Relaxed structures from a DFT study of these cases:
- Co (P63/mmc)
- pseudomorphic Co on Fe(110)

They can include metastable forms and reference structures, such as a clean host or a free molecule. Learned potentials proposed many of the starting structures, and made any amorphous part.

A clean slab (Fe8, net moment 21.6 μB), relaxed in r2SCAN+rVV10 with the first 2 atoms held:
8
Lattice="2.4723 0 0 1.6482 2.3309 0 0 0 36.1" pbc="T T F"
Fe 0 0 2
Fe 0.824 1.165 4.019
Fe 0 0 6.036
Fe 0.824 1.165 8.055
Fe 0 0 10.073
Fe 0.824 1.165 12.092
Fe 0 0 14.11
Fe 0.824 1.165 16.105

Whole layers (CoFe8, net moment 23.3 μB), relaxed in r2SCAN+rVV10 with the first 2 atoms held:
9
Lattice="2.4723 0 0 1.6482 2.3309 0 0 0 36.1" pbc="T T F"
Fe 0 0 2
Fe 0.824 1.165 4.019
Fe 1.65 2.33 6.035
Fe 0.828 1.164 8.052
Fe 1.653 2.33 10.069
Fe 0.829 1.164 12.091
Fe 1.653 2.329 14.095
Fe 0.829 1.164 16.135
Co 1.653 2.33 18.039

A clean slab (Fe8, net moment 17.5 μB), relaxed in PBEsol with the first 2 atoms held:
8
Lattice="2.4133 0 0 1.6088 2.2752 0 0 0 35.2376" pbc="T T F"
Fe 0 0 1.952
Fe 0.804 1.138 3.923
Fe 0 0 5.898
Fe 0.804 1.138 7.861
Fe 0 0 9.831
Fe 0.804 1.138 11.793
Fe 0 0 13.768
Fe 0.804 1.138 15.725

Whole layers (CoFe8, net moment 19.3 μB), relaxed in PBEsol with the first 2 atoms held:
9
Lattice="2.4133 0 0 1.6088 2.2752 0 0 0 35.2376" pbc="T T F"
Fe 0 0 1.952
Fe 0.804 1.138 3.923
Fe 1.61 2.275 5.897
Fe 0.806 1.136 7.857
Fe 1.611 2.274 9.825
Fe 0.806 1.136 11.789
Fe 1.61 2.274 13.762
Fe 0.806 1.136 15.762
Co 1.611 2.274 17.677

A clean slab (Fe8, net moment 18.1 μB), relaxed in rev-vdW-DF2 with the first 2 atoms held:
8
Lattice="2.436 0 0 1.624 2.2967 0 0 0 35.5701" pbc="T T F"
Fe 0 0 1.971
Fe 0.812 1.148 3.96
Fe 0 0 5.957
Fe 0.812 1.148 7.937
Fe 0 0 9.923
Fe 0.812 1.148 11.902
Fe 0 0 13.9
Fe 0.812 1.148 15.883

Whole layers (CoFe8, net moment 19.8 μB), relaxed in rev-vdW-DF2 with the first 2 atoms held:
9
Lattice="2.436 0 0 1.624 2.2967 0 0 0 35.5701" pbc="T T F"
Fe 0 0 1.971
Fe 0.812 1.148 3.96
Fe 1.625 2.296 5.956
Fe 0.814 1.147 7.936
Fe 1.627 2.295 9.919
Fe 0.815 1.146 11.904
Fe 1.627 2.295 13.899
Fe 0.816 1.146 15.921
Co 1.628 2.294 17.855

A clean slab (Fe8, net moment 19 μB), relaxed in RPBE with the first 2 atoms held:
8
Lattice="2.4775 0 0 1.6517 2.3358 0 0 0 36.1758" pbc="T T F"
Fe 0 0 2.004
Fe 0.826 1.168 4.027
Fe 0 0 6.066
Fe 0.826 1.168 8.084
Fe 0 0 10.101
Fe 0.826 1.168 12.12
Fe 0 0 14.159
Fe 0.826 1.168 16.184

Whole layers (CoFe8, net moment 20.8 μB), relaxed in RPBE with the first 2 atoms held:
9
Lattice="2.4775 0 0 1.6517 2.3358 0 0 0 36.1758" pbc="T T F"
Fe 0 0 2.004
Fe 0.826 1.168 4.027
Fe 1.652 2.335 6.065
Fe 0.827 1.167 8.084
Fe 1.653 2.335 10.102
Fe 0.828 1.167 12.13
Fe 1.654 2.334 14.168
Fe 0.828 1.166 16.234
Co 1.655 2.334 18.191

Whole layers (Co2Fe8, net moment 20.8 μB), relaxed in PBEsol with the first 2 atoms held:
10
Lattice="2.4133 0 0 1.6088 2.2752 0 0 0 35.2376" pbc="T T F"
Fe 0 0 1.952
Fe 0.804 1.138 3.923
Fe 2.413 0 5.897
Fe 3.217 1.138 7.858
Fe 2.412 0.001 9.826
Fe 3.216 1.139 11.792
Fe 2.41 0.002 13.766
Fe 3.206 1.145 15.753
Co 2.403 0.007 17.725
Co 1.165 0.883 19.6

Whole layers (Co2Fe8, net moment 21.4 μB), relaxed in rev-vdW-DF2 with the first 2 atoms held:
10
Lattice="2.436 0 0 1.624 2.2967 0 0 0 35.5701" pbc="T T F"
Fe 0 0 1.971
Fe 0.812 1.148 3.96
Fe 2.435 0.001 5.956
Fe 3.246 1.15 7.936
Fe 2.432 0.003 9.92
Fe 3.242 1.153 11.904
Fe 2.427 0.007 13.9
Fe 3.23 1.164 15.907
Co 2.415 0.018 17.896
Co 1.163 0.902 19.79

Whole layers (Co2Fe8, net moment 22.4 μB), relaxed in RPBE with the first 2 atoms held:
10
Lattice="2.4775 0 0 1.6517 2.3358 0 0 0 36.1758" pbc="T T F"
Fe 0 0 2.004
Fe 0.826 1.168 4.027
Fe 2.476 0.001 6.066
Fe 3.301 1.169 8.085
Fe 2.474 0.001 10.103
Fe 3.298 1.17 12.128
Fe 2.471 0.002 14.167
Fe 3.289 1.175 16.216
Co 2.465 0.005 18.241
Co 1.15 0.934 20.159

Whole layers (Co2Fe8, net moment 25.3 μB), relaxed in r2SCAN+rVV10 with the first 2 atoms held:
10
Lattice="2.4723 0 0 1.6482 2.3309 0 0 0 36.1" pbc="T T F"
Fe 0 0 2
Fe 0.824 1.165 4.019
Fe 2.471 0.001 6.037
Fe 3.294 1.168 8.055
Fe 2.468 0.003 10.074
Fe 3.291 1.169 12.095
Fe 2.467 0.005 14.107
Fe 3.29 1.17 16.128
Co 2.466 0.005 18.097
Co 3.29 1.171 20.005

Whole layers (Co3Fe8, net moment 22.5 μB), relaxed in PBEsol with the first 2 atoms held:
11
Lattice="2.4133 0 0 1.6088 2.2752 0 0 0 35.2376" pbc="T T F"
Fe 0 0 1.952
Fe 0.804 1.138 3.923
Fe 1.61 2.275 5.897
Fe 0.807 1.137 7.859
Fe 1.612 2.274 9.827
Fe 0.809 1.135 11.793
Fe 1.615 2.272 13.769
Fe 0.815 1.131 15.755
Co 2.407 0.005 17.722
Co 2.926 1.345 19.665
Co 1.658 2.242 21.54

Whole layers (Co3Fe8, net moment 23.1 μB), relaxed in rev-vdW-DF2 with the first 2 atoms held:
11
Lattice="2.436 0 0 1.624 2.2967 0 0 0 35.5701" pbc="T T F"
Fe 0 0 1.971
Fe 0.812 1.148 3.96
Fe 1.625 2.296 5.957
Fe 0.814 1.147 7.937
Fe 1.626 2.295 9.921
Fe 0.815 1.147 11.905
Fe 1.627 2.295 13.903
Fe 0.817 1.145 15.91
Co 2.422 0.01 17.894
Co 2.95 1.359 19.855
Co 1.673 2.262 21.746

Whole layers (Co3Fe8, net moment 24.3 μB), relaxed in RPBE with the first 2 atoms held:
11
Lattice="2.4775 0 0 1.6517 2.3358 0 0 0 36.1758" pbc="T T F"
Fe 0 0 2.004
Fe 0.826 1.168 4.027
Fe 1.653 2.335 6.066
Fe 0.829 1.166 8.084
Fe 1.656 2.333 10.103
Fe 0.831 1.164 12.129
Fe 1.657 2.332 14.17
Fe 0.83 1.165 16.221
Co 2.466 0.008 18.238
Co 3.231 1.219 20.253
Co 1.942 2.131 22.158

Whole layers (Co3Fe8, net moment 27.1 μB), relaxed in r2SCAN+rVV10 with the first 2 atoms held:
11
Lattice="2.4723 0 0 1.6482 2.3309 0 0 0 36.1" pbc="T T F"
Fe 0 0 2
Fe 0.824 1.165 4.019
Fe 1.65 2.33 6.035
Fe 0.829 1.163 8.053
Fe 1.656 2.326 10.072
Fe 0.834 1.16 12.092
Fe 1.654 2.328 14.104
Fe 3.288 1.173 16.127
Co 2.451 0.017 18.088
Co 3.274 1.183 20.055
Co 1.855 2.186 21.911

Whole layers (CoFe8, net moment 23.4 μB), relaxed in r2SCAN+rVV10 with the first 2 atoms held:
9
Lattice="2.4723 0 0 1.6482 2.3309 0 0 0 36.1" pbc="T T F"
Fe 0 0 2
Fe 0.824 1.165 4.019
Fe 2.471 0.001 6.035
Fe 3.292 1.168 8.053
Fe 2.466 0.004 10.07
Fe 3.289 1.17 12.085
Fe 2.464 0.005 14.099
Co 3.287 1.17 16.073
Fe 2.463 0.005 18.023

Whole layers (CoFe8, net moment 19.8 μB), relaxed in PBEsol with the first 2 atoms held:
9
Lattice="2.4133 0 0 1.6088 2.2752 0 0 0 35.2376" pbc="T T F"
Fe 0 0 1.952
Fe 0.804 1.138 3.923
Fe 0 0 5.896
Fe 0.804 1.138 7.854
Fe 0 0 9.818
Fe 3.218 1.138 11.794
Fe 2.413 0 13.783
Co 3.216 1.139 15.764
Fe 2.411 0.002 17.704

Whole layers (CoFe8, net moment 20.3 μB), relaxed in rev-vdW-DF2 with the first 2 atoms held:
9
Lattice="2.436 0 0 1.624 2.2967 0 0 0 35.5701" pbc="T T F"
Fe 0 0 1.971
Fe 0.812 1.148 3.96
Fe 0 0 5.955
Fe 0.813 1.148 7.932
Fe 0.001 0 9.915
Fe 0.813 1.148 11.913
Fe 1.625 2.296 13.921
Co 0.812 1.148 15.919
Fe 2.436 0 17.879

Whole layers (CoFe8, net moment 21.2 μB), relaxed in RPBE with the first 2 atoms held:
9
Lattice="2.4775 0 0 1.6517 2.3358 0 0 0 36.1758" pbc="T T F"
Fe 0 0 2.004
Fe 0.826 1.168 4.027
Fe 2.477 0 6.064
Fe 3.303 1.168 8.083
Fe 2.477 0 10.107
Fe 3.303 1.168 12.146
Fe 2.476 0.001 14.192
Co 3.301 1.169 16.221
Fe 2.475 0.002 18.213
